Relaxed structures from a DFT study of the asymmetric 52.2° grain boundary (5 -11 3)/(-5 -9 7) (Σ31) in CsCl-type IrAl

They can include metastable forms and reference structures, such as a clean host or a free molecule. Learned potentials proposed many of the starting structures, and made any amorphous part.

A form of the boundary (128 Al and 128 Ir atoms), relaxed in r2SCAN:
256
Lattice="7.3328 0 -0.0036 1.2221 15.2154 -0.0055 1.4315 4.4699 31.7219" pbc="T T T"
Al 4.277 7.608 0
Ir 3.057 12.421 0.092
Al 0.608 2.016 0.261
Ir 6.723 6.827 0.361
Al 5.508 11.626 0.453
Ir 3.059 1.224 0.613
Al 1.833 6.04 0.75
Ir 7.953 10.841 0.822
Al 5.506 0.433 0.976
Ir 4.286 5.246 1.107
Al 3.067 10.051 1.186
Ir 1.843 14.863 1.311
Al 6.736 4.47 1.46
Ir 5.507 9.285 1.526
Al 4.298 14.079 1.678
Ir 1.836 3.676 1.814
Al 7.947 8.483 1.944
Ir 6.746 13.28 2.019
Al 4.289 2.887 2.202
Ir 3.068 7.709 2.275
Al 1.863 12.499 2.394
Ir 6.736 2.092 2.544
Al 5.526 6.93 2.662
Ir 4.303 11.724 2.717
Al 1.848 1.306 2.905
Ir 0.61 6.133 3.002
Al 6.752 10.916 3.141
Ir 4.314 0.505 3.248
Al 3.072 5.352 3.402
Ir 1.874 10.144 3.458
Al 7.977 14.941 3.623
Ir 5.536 4.55 3.721
Al 4.335 9.372 3.864
Ir 3.092 14.177 3.936
Al 0.618 3.751 4.132
Ir 6.769 8.572 4.221
Al 5.55 13.366 4.33
Ir 3.069 2.919 4.423
Al 1.851 7.828 4.642
Ir 8.016 12.584 4.651
Al 5.519 2.183 4.885
Ir 4.327 7.036 4.875
Al 3.124 11.786 5.037
Ir 0.638 1.381 5.2
Ir 5.587 11.048 5.377
Al 6.822 6.305 5.461
Ir 1.84 5.396 5.559
Al 4.291 15.791 5.604
Al 8.056 10.214 5.795
Al 4.332 4.613 5.911
Ir 6.782 14.996 5.882
Ir 3.356 9.545 6.188
Al 1.918 14.204 6.275
Ir 6.725 3.823 6.42
Ir 4.32 13.425 6.557
Al 5.855 8.866 6.8
Al 1.75 2.969 6.887
Al 2.847 7.151 6.985
Al 6.826 12.655 6.964
Ir 4.284 2.161 7.116
Ir 1.999 11.84 7.292
Al 6.7 1.407 7.55
Ir 5.36 6.376 7.477
Ir 3.119 15.818 7.944
Ir 3.092 4.609 7.967
Ir 1.304 9.185 7.997
Ir 4.936 11.32 8.21
Al 5.574 14.952 8.195
Al 7.54 7.017 8.324
Ir 8.159 14.248 8.512
Al 5.458 3.853 8.647
Al 3.755 9.12 8.708
Al 7.405 11.201 9.036
Al 3.436 13.366 9.122
Ir 2.578 6.899 9.359
Ir 6.189 8.951 9.523
Al 3.01 2.295 9.557
Ir 7.567 2.518 9.622
Al 1.288 4.716 9.622
Ir 2.547 11.069 9.936
Al 5.077 6.692 9.964
Al 7.285 15.714 10.174
Ir 6.054 13.271 10.264
Al 1.32 8.845 10.448
Ir 3.816 4.613 10.516
Al 4.981 10.957 10.711
Ir 2.468 15.321 10.76
Ir 7.449 6.617 10.902
Al 8.568 13.083 10.971
Al 6.268 4.363 11.158
Ir 3.785 8.684 11.283
Ir 4.91 2.188 11.449
Al 4.878 15.172 11.522
Ir 7.416 10.773 11.612
Al 2.575 6.444 11.771
Ir 3.705 12.863 11.99
Ir 1.317 4.223 12.085
Al 6.21 8.518 12.065
Al 7.432 1.981 12.153
Al 2.54 10.607 12.442
Ir 7.375 14.915 12.538
Ir 5.027 6.271 12.561
Al 6.15 12.684 12.793
Al 3.758 4.002 12.879
Ir 1.333 8.352 12.98
Ir 3.726 16.984 13.075
Ir 4.988 10.418 13.316
Al 2.507 14.739 13.27
Al 7.457 6.067 13.365
Ir 6.211 3.83 13.7
Ir 8.611 12.478 13.696
Al 3.792 8.151 13.78
Al 6.18 16.798 13.874
Ir 2.563 5.902 14.227
Al 7.421 10.23 14.16
Ir 4.954 14.531 14.177
Al 1.321 3.623 14.51
Al 3.73 12.299 14.526
Ir 6.229 7.968 14.633
Ir 8.628 16.594 14.729
Al 5.022 5.701 15.032
Ir 2.545 10.037 15.016
Al 7.398 14.345 15.016
Ir 3.772 3.453 15.346
Ir 6.182 12.09 15.407
Al 1.339 7.77 15.494
Al 3.744 16.413 15.532
Ir 2.515 14.153 15.842
Ir 7.456 5.522 15.882
Al 4.985 9.838 15.862
Al 6.227 3.262 16.192
Al 8.632 11.905 16.23
Ir 3.789 7.585 16.317
Ir 6.199 16.222 16.378
Al 2.573 5.33 16.708
Ir 7.426 9.638 16.708
Al 4.949 13.974 16.692
Ir 1.343 3.081 16.995
Ir 3.742 11.707 17.091
Al 6.241 7.376 17.198
Al 8.65 16.052 17.214
Ir 5.017 5.144 17.547
Ir 7.408 13.773 17.497
Al 2.55 9.445 17.564
Al 3.791 2.877 17.85
Al 6.179 11.524 17.944
Ir 1.36 7.197 18.028
Ir 3.76 15.845 18.024
Ir 4.983 9.257 18.408
Al 2.514 13.608 18.359
Al 7.464 4.936 18.454
Ir 6.245 2.691 18.649
Ir 8.638 11.323 18.744
Al 6.213 15.673 18.845
Al 3.821 6.992 18.931
Ir 2.596 4.76 19.186
Ir 4.944 13.404 19.163
Al 7.431 9.068 19.282
Ir 8.654 15.452 19.639
Al 2.539 17.695 19.571
Ir 6.266 6.812 19.734
Al 3.761 11.157 19.659
Al 7.396 13.231 19.953
Ir 2.555 8.902 20.112
Al 5.093 4.503 20.202
Ir 5.061 17.487 20.275
Ir 6.186 10.991 20.441
Al 3.703 15.312 20.566
Al 1.403 6.592 20.753
Ir 2.522 13.058 20.822
Ir 7.503 4.354 20.964
Al 4.99 8.719 21.013
Ir 6.155 15.062 21.208
Al 8.651 10.83 21.276
Al 2.686 3.961 21.55
Ir 3.917 6.404 21.46
Ir 7.424 8.606 21.788
Al 4.894 12.983 21.76
Al 8.683 14.959 22.102
Ir 2.404 17.157 22.102
Ir 3.782 10.725 22.201
Al 6.96 17.381 22.167
Ir 7.393 12.776 22.365
Al 6.535 6.309 22.602
Al 2.566 8.474 22.688
Al 6.216 10.555 23.016
Al 4.512 15.822 23.077
Ir 1.812 5.427 23.212
Al 2.431 12.658 23.4
Al 4.397 4.723 23.529
Ir 5.035 8.355 23.514
Ir 8.667 10.49 23.727
Ir 6.852 3.857 23.78
Ir 6.879 15.066 23.757
Ir 4.611 13.299 24.247
Al 3.271 18.268 24.174
Ir 7.972 7.835 24.432
Ir 5.687 17.514 24.608
Al 7.124 12.524 24.739
Al 3.145 7.02 24.76
Al 8.221 16.707 24.837
Al 4.116 10.809 24.924
Ir 5.651 6.25 25.167
Ir 3.246 15.853 25.304
Al 8.053 5.471 25.449
Ir 6.615 10.13 25.536
Ir 3.189 4.679 25.842
Al 5.639 15.062 25.813
Al 1.915 9.461 25.929
Al 5.68 3.884 26.12
Ir 8.131 14.279 26.165
Ir 4.384 8.627 26.347
Al 3.149 13.37 26.263
Ir 9.333 18.294 26.524
Al 6.847 7.889 26.687
Ir 5.644 12.639 26.85
Al 4.452 17.492 26.839
Ir 1.955 7.091 27.073
Al 8.12 11.847 27.082
Ir 6.902 16.756 27.301
Al 4.421 6.309 27.394
Ir 3.202 11.103 27.503
Al 9.353 15.924 27.592
Ir 6.879 5.498 27.788
Al 5.636 10.303 27.86
Ir 4.435 15.125 28.003
Al 1.994 4.734 28.101
Ir 8.097 9.531 28.266
Al 6.899 14.323 28.322
Ir 5.657 19.17 28.476
Al 3.219 8.76 28.583
Ir 9.361 13.542 28.722
Al 8.123 18.369 28.819
Ir 5.668 7.951 29.007
Al 4.445 12.745 29.062
Ir 3.235 17.583 29.18
Al 8.108 7.176 29.33
Ir 6.903 11.966 29.449
Al 5.682 16.788 29.522
Ir 3.225 6.395 29.705
Al 2.024 11.192 29.78
Ir 8.135 15.999 29.91
Al 5.673 5.596 30.046
Ir 4.464 10.39 30.198
Al 3.234 15.205 30.264
Ir 8.128 4.812 30.413
Al 6.904 9.624 30.538
Ir 5.685 14.43 30.617
Al 4.465 19.242 30.748
Ir 2.018 8.834 30.902
Al 8.138 13.635 30.974
Ir 6.912 18.451 31.111
Al 4.463 8.05 31.271
Ir 3.248 12.848 31.363
Al 9.363 17.659 31.463
Ir 6.914 7.254 31.632

A form of the boundary (128 Al and 128 Ir atoms), relaxed in r2SCAN:
256
Lattice="7.3328 0 -0.0079 1.2221 15.2154 0.0041 1.2918 4.5686 31.7067" pbc="T T T"
Al 4.277 7.608 0
Ir 3.063 12.416 0.075
Al 0.606 2.021 0.266
Ir 6.717 6.827 0.366
Al 5.516 11.619 0.438
Ir 3.058 1.229 0.618
Al 1.821 6.04 0.765
Ir 7.964 10.835 0.807
Al 5.505 0.432 0.972
Ir 4.278 5.249 1.128
Al 3.079 10.047 1.161
Ir 1.848 14.866 1.305
Al 6.712 4.475 1.506
Ir 5.506 9.278 1.512
Al 4.304 14.076 1.665
Ir 1.828 3.683 1.826
Al 7.941 8.48 1.941
Ir 6.755 13.28 2.007
Al 4.29 2.906 2.225
Ir 3.072 7.699 2.272
Al 1.876 12.499 2.369
Ir 6.738 2.094 2.54
Al 5.519 6.917 2.692
Ir 4.314 11.718 2.694
Al 1.864 1.325 2.917
Ir 0.602 6.132 3.022
Al 6.762 10.903 3.119
Ir 4.32 0.514 3.238
Al 3.061 5.332 3.444
Ir 1.898 10.146 3.429
Al 7.991 14.945 3.606
Ir 5.511 4.56 3.786
Al 4.36 9.34 3.858
Ir 3.103 14.168 3.912
Al 0.605 3.751 4.141
Ir 6.778 8.56 4.204
Al 5.554 13.382 4.304
Ir 3.071 2.95 4.441
Al 1.844 7.805 4.558
Ir 8.033 12.585 4.621
Al 5.537 2.196 4.841
Ir 4.297 6.976 4.901
Al 3.142 11.789 5.018
Ir 0.65 1.362 5.176
Ir 5.586 11.074 5.333
Ir 1.828 5.359 5.625
Al 6.718 6.291 5.606
Al 4.266 15.779 5.568
Al 8.142 10.235 5.715
Ir 6.794 14.986 5.851
Ir 3.338 9.5 6.154
Al 1.92 14.234 6.278
Ir 6.759 3.755 6.392
Al 4.302 4.735 6.399
Ir 4.316 13.461 6.536
Al 1.884 3.044 6.838
Al 6.83 12.671 6.911
Ir 4.27 2.163 6.97
Al 2.521 7.245 6.97
Al 6.076 9.345 7.022
Ir 2.027 11.887 7.264
Al 6.732 1.398 7.52
Ir 4.969 7.263 7.525
Ir 1.222 9.336 8.007
Ir 3.095 15.898 7.957
Ir 4.921 11.45 8.248
Al 5.553 15.01 8.16
Al 7.41 7.209 8.32
Ir 8.133 14.243 8.524
Ir 6.174 5.105 8.638
Al 3.708 9.234 8.683
Al 4.988 2.996 9.047
Al 7.377 11.363 9.081
Al 3.372 13.464 9.111
Al 1.266 4.839 9.335
Ir 2.448 7.028 9.338
Ir 6.123 9.093 9.61
Ir 7.452 2.618 9.686
Al 4.889 6.834 9.988
Ir 2.497 11.152 9.951
Al 2.564 2.269 10.133
Al 7.261 15.726 10.18
Ir 6.005 13.354 10.293
Ir 3.609 4.635 10.375
Al 1.248 8.937 10.454
Al 4.913 11.062 10.747
Ir 2.41 15.383 10.784
Ir 7.335 6.702 10.868
Al 8.515 13.134 11.019
Al 6.145 4.456 11.079
Ir 3.715 8.78 11.302
Ir 4.851 2.233 11.459
Ir 7.35 10.855 11.643
Al 4.83 15.196 11.56
Al 2.468 6.509 11.72
Ir 1.226 4.273 11.981
Ir 3.639 12.94 12.018
Al 6.138 8.587 12.087
Al 7.358 2.043 12.181
Ir 4.926 6.341 12.519
Al 2.463 10.684 12.456
Ir 7.308 14.988 12.565
Al 3.671 4.091 12.78
Al 6.087 12.754 12.822
Ir 1.248 8.403 12.958
Ir 3.665 17.045 13.058
Al 7.367 6.121 13.312
Ir 4.914 10.494 13.336
Al 2.439 14.805 13.304
Ir 6.123 3.892 13.644
Ir 8.543 12.553 13.723
Al 3.704 8.213 13.767
Al 6.111 16.858 13.916
Ir 2.475 5.95 14.172
Al 7.348 10.295 14.165
Ir 4.886 14.604 14.207
Al 1.236 3.689 14.44
Al 3.658 12.37 14.545
Ir 6.146 8.028 14.62
Ir 8.562 16.66 14.743
Al 4.931 5.757 14.99
Ir 2.461 10.095 15.006
Al 7.332 14.412 15.048
Ir 3.682 3.509 15.293
Ir 6.113 12.161 15.425
Al 1.254 7.821 15.462
Al 3.673 16.475 15.555
Ir 7.366 5.571 15.831
Al 4.906 9.898 15.853
Ir 2.447 14.224 15.876
Al 6.14 3.32 16.151
Al 8.558 11.975 16.245
Ir 3.7 7.634 16.282
Ir 6.13 16.286 16.414
Al 2.481 5.383 16.659
Ir 7.352 9.7 16.7
Al 4.882 14.038 16.716
Ir 1.251 3.135 16.963
Ir 3.667 11.768 17.086
Al 6.154 7.425 17.162
Al 8.576 16.107 17.267
Ir 4.927 5.191 17.499
Al 2.465 9.501 17.542
Ir 7.338 13.846 17.534
Al 3.701 2.937 17.79
Al 6.109 11.582 17.939
Ir 1.269 7.242 17.983
Ir 3.69 15.903 18.063
Al 7.374 4.991 18.403
Ir 4.899 9.301 18.37
Al 2.445 13.674 18.394
Ir 6.148 2.751 18.649
Ir 8.564 11.392 18.749
Al 3.726 7.041 18.884
Al 6.142 15.704 18.927
Ir 2.504 4.807 19.141
Ir 4.887 13.454 19.187
Al 7.349 9.111 19.251
Al 2.454 17.752 19.525
Al 3.674 11.208 19.62
Ir 6.174 6.856 19.688
Ir 8.587 15.522 19.725
Al 7.345 13.287 19.987
Al 4.983 4.6 20.147
Ir 2.463 8.94 20.063
Ir 4.962 17.562 20.248
Ir 6.098 11.015 20.404
Al 3.667 15.339 20.627
Al 1.298 6.661 20.687
Ir 2.477 13.093 20.839
Ir 7.403 4.413 20.922
Al 4.9 8.734 20.959
Al 8.565 10.858 21.252
Ir 6.203 15.16 21.331
Ir 3.807 6.441 21.413
Al 2.552 4.069 21.527
Al 7.249 17.526 21.573
Al 4.923 12.962 21.719
Ir 7.316 8.644 21.756
Ir 2.361 17.177 22.02
Ir 3.69 10.703 22.096
Ir 7.365 12.767 22.368
Al 8.547 14.957 22.371
Al 6.441 6.331 22.595
Al 2.435 8.432 22.625
Al 4.825 16.8 22.659
Al 6.105 10.562 23.023
Ir 3.639 14.691 23.068
Ir 1.68 5.552 23.182
Al 2.402 12.586 23.386
Al 4.26 4.785 23.546
Ir 4.891 8.346 23.459
Ir 6.718 3.897 23.749
Ir 8.591 10.459 23.7
Ir 4.844 12.532 24.182
Al 3.081 18.398 24.186
Ir 7.786 7.909 24.443
Al 3.737 10.45 24.685
Al 7.291 12.55 24.737
Ir 5.543 17.633 24.736
Al 2.982 7.124 24.795
Al 7.929 16.751 24.868
Ir 5.497 6.335 25.17
Al 5.511 15.06 25.308
Ir 3.054 16.041 25.314
Al 7.893 5.561 25.429
Ir 6.474 10.295 25.552
Ir 3.018 4.809 25.855
Al 1.67 9.561 25.992
Al 5.547 4.016 26.138
Al 3.094 13.504 26.1
Ir 7.985 14.436 26.081
Ir 4.226 8.722 26.374
Ir 9.163 18.433 26.53
Al 6.671 8.006 26.688
Ir 5.516 12.819 26.806
Al 4.275 17.599 26.865
Ir 1.78 7.21 27.086
Al 7.969 11.99 27.149
Ir 6.742 16.845 27.265
Al 4.259 6.414 27.402
Ir 3.034 11.235 27.502
Al 9.208 16.044 27.565
Ir 6.71 5.627 27.794
Al 5.453 10.456 27.848
Ir 4.302 15.235 27.92
Al 1.822 4.85 28.1
Ir 7.914 9.649 28.278
Al 6.752 14.464 28.263
Ir 5.492 19.281 28.469
Al 3.05 8.892 28.588
Ir 9.211 13.664 28.684
Al 7.949 18.471 28.789
Ir 5.498 8.077 29.012
Al 4.294 12.878 29.014
Ir 3.075 17.701 29.167
Al 7.937 7.296 29.337
Ir 6.741 12.096 29.435
Al 5.523 16.889 29.482
Ir 3.058 6.516 29.699
Al 1.871 11.316 29.765
Ir 7.984 16.113 29.88
Al 5.509 5.719 30.041
Ir 4.306 10.518 30.195
Al 3.1 15.32 30.2
Ir 7.964 4.929 30.402
Al 6.733 9.748 30.546
Ir 5.535 14.546 30.578
Al 4.308 19.363 30.734
Ir 1.849 8.961 30.899
Al 7.992 13.755 30.941
Ir 6.754 18.566 31.088
Al 4.297 8.176 31.268
Ir 3.096 12.968 31.34
Al 9.207 17.774 31.44
Ir 6.75 7.379 31.631

A form of the boundary (131 Al and 131 Ir atoms), relaxed in r2SCAN:
262
Lattice="7.3328 0 -0.0056 1.2221 15.2154 -0.0067 2.5645 4.2187 32.407" pbc="T T T"
Al 4.277 7.608 0
Ir 3.056 12.42 0.086
Al 0.607 2.011 0.272
Ir 6.723 6.814 0.387
Al 5.51 11.63 0.448
Ir 3.054 1.223 0.616
Al 1.833 6.036 0.741
Ir 7.955 10.849 0.796
Al 5.506 0.442 0.976
Ir 4.273 5.25 1.1
Al 3.074 10.057 1.168
Ir 1.843 14.868 1.318
Al 6.716 4.462 1.507
Ir 5.517 9.266 1.542
Al 4.293 14.078 1.676
Ir 1.84 3.677 1.832
Al 7.967 8.48 1.905
Ir 6.743 13.295 2.013
Al 4.293 2.892 2.202
Ir 3.062 7.707 2.249
Al 1.86 12.508 2.387
Ir 6.735 2.096 2.548
Al 5.498 6.9 2.693
Ir 4.304 11.718 2.708
Al 1.852 1.326 2.934
Ir 7.967 6.131 3.014
Al 6.757 10.931 3.088
Ir 4.294 0.526 3.25
Al 3.084 5.35 3.432
Ir 1.869 10.149 3.415
Al 7.964 14.956 3.638
Ir 5.499 4.543 3.745
Al 4.311 9.336 3.855
Ir 3.095 14.159 3.941
Al 0.632 3.779 4.163
Ir 6.78 8.58 4.163
Al 5.547 13.379 4.321
Ir 3.091 2.983 4.459
Al 1.923 7.778 4.595
Ir 7.982 12.588 4.635
Al 5.503 2.174 4.892
Ir 4.351 6.99 4.936
Al 3.117 11.811 5.023
Ir 0.639 1.373 5.159
Al 6.736 6.223 5.323
Ir 5.578 11.017 5.348
Al 4.321 15.84 5.606
Ir 1.898 5.437 5.654
Al 8.011 10.207 5.714
Ir 6.742 15.016 5.891
Ir 3.143 9.49 6.07
Ir 6.709 3.845 6.32
Al 1.842 14.209 6.272
Al 4.293 4.795 6.463
Al 5.707 8.635 6.459
Ir 4.36 13.431 6.589
Al 1.946 3.064 6.718
Ir 8.166 7.898 6.863
Al 6.765 12.608 7.026
Ir 4.318 2.236 7.148
Ir 1.851 11.845 7.199
Al 4.485 10.981 7.609
Al 6.727 1.514 7.67
Al 7.429 5.657 7.771
Ir 3.025 15.811 7.754
Al 3.652 7.967 7.92
Al 5.569 15.108 8.306
Ir 2.529 5.876 8.37
Al 7.476 10.181 8.364
Ir 7.961 14.239 8.47
Ir 8.1 3.245 8.767
Al 3.452 13.008 8.85
Ir 6.11 8.004 8.852
Al 4.963 5.801 9.194
Ir 2.626 10.126 9.216
Ir 3.678 3.667 9.505
Al 8.613 7.852 9.491
Ir 5.99 12.288 9.539
Al 2.416 1.506 9.908
Al 4.992 9.956 10.048
Al 6.062 3.366 10.134
Ir 7.403 5.599 10.184
Al 8.514 12.172 10.25
Ir 2.425 14.463 10.396
Ir 3.711 7.715 10.504
Ir 6.108 16.356 10.606
Al 2.519 5.48 10.867
Ir 7.409 9.823 10.896
Al 4.897 14.171 10.973
Al 6.176 7.546 11.319
Ir 3.685 11.87 11.341
Ir 1.283 3.323 11.363
Al 8.519 16.334 11.375
Al 2.496 9.639 11.705
Ir 4.939 5.302 11.751
Ir 7.331 13.958 11.835
Al 3.736 3.031 11.96
Al 6.144 11.721 12.097
Ir 8.613 7.397 12.177
Ir 3.696 16.044 12.417
Al 7.384 5.13 12.611
Ir 4.945 9.436 12.609
Al 2.463 13.744 12.711
Ir 6.145 2.884 12.878
Al 3.721 7.181 13
Ir 8.585 11.501 13.02
Al 6.142 15.839 13.111
Ir 2.512 4.953 13.435
Al 7.388 9.262 13.43
Ir 4.908 13.561 13.524
Al 1.27 2.674 13.733
Ir 6.168 7.011 13.869
Al 3.697 11.32 13.855
Ir 8.576 15.644 14.019
Al 4.942 4.739 14.224
Ir 2.503 9.069 14.298
Al 7.356 13.382 14.301
Ir 3.719 2.493 14.551
Al 8.625 6.819 14.679
Ir 6.145 11.12 14.722
Al 3.703 15.443 14.846
Ir 7.389 4.562 15.08
Al 4.939 8.877 15.147
Ir 2.469 13.179 15.205
Al 6.15 2.294 15.36
Ir 3.734 6.632 15.553
Al 8.59 10.934 15.557
Ir 6.143 15.245 15.676
Al 2.517 4.361 15.904
Ir 7.391 8.681 15.984
Al 4.925 12.988 16.024
Ir 9.825 17.319 16.193
Al 6.17 6.434 16.386
Ir 3.703 10.741 16.426
Al 8.578 15.061 16.506
Ir 4.951 4.177 16.735
Al 2.504 8.488 16.853
Ir 7.36 12.79 16.858
Al 4.945 17.128 17.05
Ir 8.626 6.243 17.205
Al 6.155 10.545 17.263
Ir 3.705 14.859 17.331
Al 7.392 3.978 17.565
Ir 4.949 8.302 17.689
Al 2.469 12.602 17.732
Ir 7.375 16.929 17.859
Al 3.738 6.04 18.11
Ir 8.591 10.353 18.113
Al 6.152 14.682 18.187
Ir 2.519 3.778 18.392
Ir 4.927 12.411 18.542
Al 7.397 8.102 18.556
Al 9.825 16.748 18.678
Ir 6.187 5.86 18.887
Al 3.707 10.159 18.981
Ir 8.583 14.469 18.975
Al 4.952 3.583 19.3
Ir 2.51 7.921 19.39
Al 7.373 12.241 19.411
Ir 4.949 16.537 19.532
Al 8.632 5.677 19.699
Ir 6.15 9.986 19.801
Al 3.71 14.292 19.799
Ir 7.399 3.378 19.993
Ir 2.481 12.025 20.234
Al 4.95 7.7 20.313
Al 7.358 16.39 20.45
Ir 3.763 5.464 20.576
Al 8.599 9.783 20.706
Ir 6.156 14.12 20.66
Al 2.575 3.088 21.035
Ir 9.812 16.099 21.048
Ir 7.41 7.552 21.07
Al 4.919 11.876 21.092
Al 6.198 5.251 21.437
Ir 3.686 9.599 21.514
Al 8.575 13.942 21.543
Ir 4.987 3.065 21.805
Ir 7.384 11.707 21.906
Ir 8.669 4.958 22.015
Al 2.581 7.249 22.16
Ir 3.691 13.823 22.226
Al 5.033 16.056 22.276
Al 6.102 9.465 22.363
Al 8.679 17.916 22.503
Ir 5.105 7.134 22.872
Al 9.814 11.57 22.914
Ir 7.417 15.755 22.905
Ir 8.469 9.296 23.195
Al 6.131 13.62 23.216
Al 7.643 6.414 23.561
Ir 4.985 11.418 23.559
Ir 2.994 16.176 23.643
Ir 3.133 5.183 23.94
Al 3.619 9.24 24.046
Ir 8.566 13.545 24.041
Al 5.525 4.313 24.105
Al 7.442 11.455 24.491
Al 3.665 13.765 24.64
Ir 8.069 3.611 24.657
Al 4.368 17.908 24.741
Al 6.609 8.441 24.802
Ir 9.244 7.577 25.212
Ir 6.777 17.186 25.262
Al 4.33 6.813 25.384
Ir 2.929 11.524 25.547
Al 9.148 16.358 25.692
Ir 6.734 5.991 25.821
Al 6.802 14.627 25.947
Al 5.387 10.787 25.952
Al 9.252 5.213 26.138
Ir 4.386 15.577 26.091
Ir 7.952 9.931 26.34
Ir 4.352 4.406 26.519
Al 3.083 9.215 26.696
Al 6.773 3.582 26.805
Ir 9.197 13.985 26.757
Ir 5.517 8.405 27.063
Al 4.359 13.199 27.087
Ir 10.456 18.049 27.251
Al 7.977 7.611 27.388
Ir 6.744 12.431 27.474
Al 5.591 17.248 27.518
Ir 3.113 6.834 27.775
Al 9.172 11.644 27.816
Ir 8.004 16.439 27.952
Al 5.547 6.042 28.089
Ir 4.314 10.842 28.247
Al 10.463 15.643 28.248
Ir 7.999 5.263 28.469
Al 6.784 10.086 28.555
Ir 5.595 14.879 28.666
Al 3.13 4.466 28.773
Ir 9.225 9.273 28.995
Al 8.01 14.072 28.979
Ir 6.801 18.896 29.16
Al 4.338 8.491 29.322
Ir 3.127 13.291 29.397
Al 9.242 18.096 29.476
Ir 6.791 7.704 29.702
Al 5.596 12.521 29.718
Ir 4.36 17.326 29.863
Al 9.235 6.914 30.024
Ir 8.033 11.715 30.162
Al 6.801 16.53 30.209
Ir 4.351 6.126 30.397
Al 3.127 10.942 30.505
Ir 9.254 15.745 30.578
Al 6.801 5.343 30.734
Ir 5.577 10.156 30.869
Al 4.379 14.96 30.903
Ir 9.251 4.554 31.093
Al 8.02 9.365 31.243
Ir 6.822 14.171 31.31
Al 5.589 18.98 31.434
Ir 3.139 8.573 31.615
Al 9.262 13.386 31.669
Ir 8.041 18.199 31.795
Al 5.584 7.792 31.962
Ir 4.371 12.608 32.023
Al 10.488 17.41 32.138
Ir 8.038 7.002 32.324
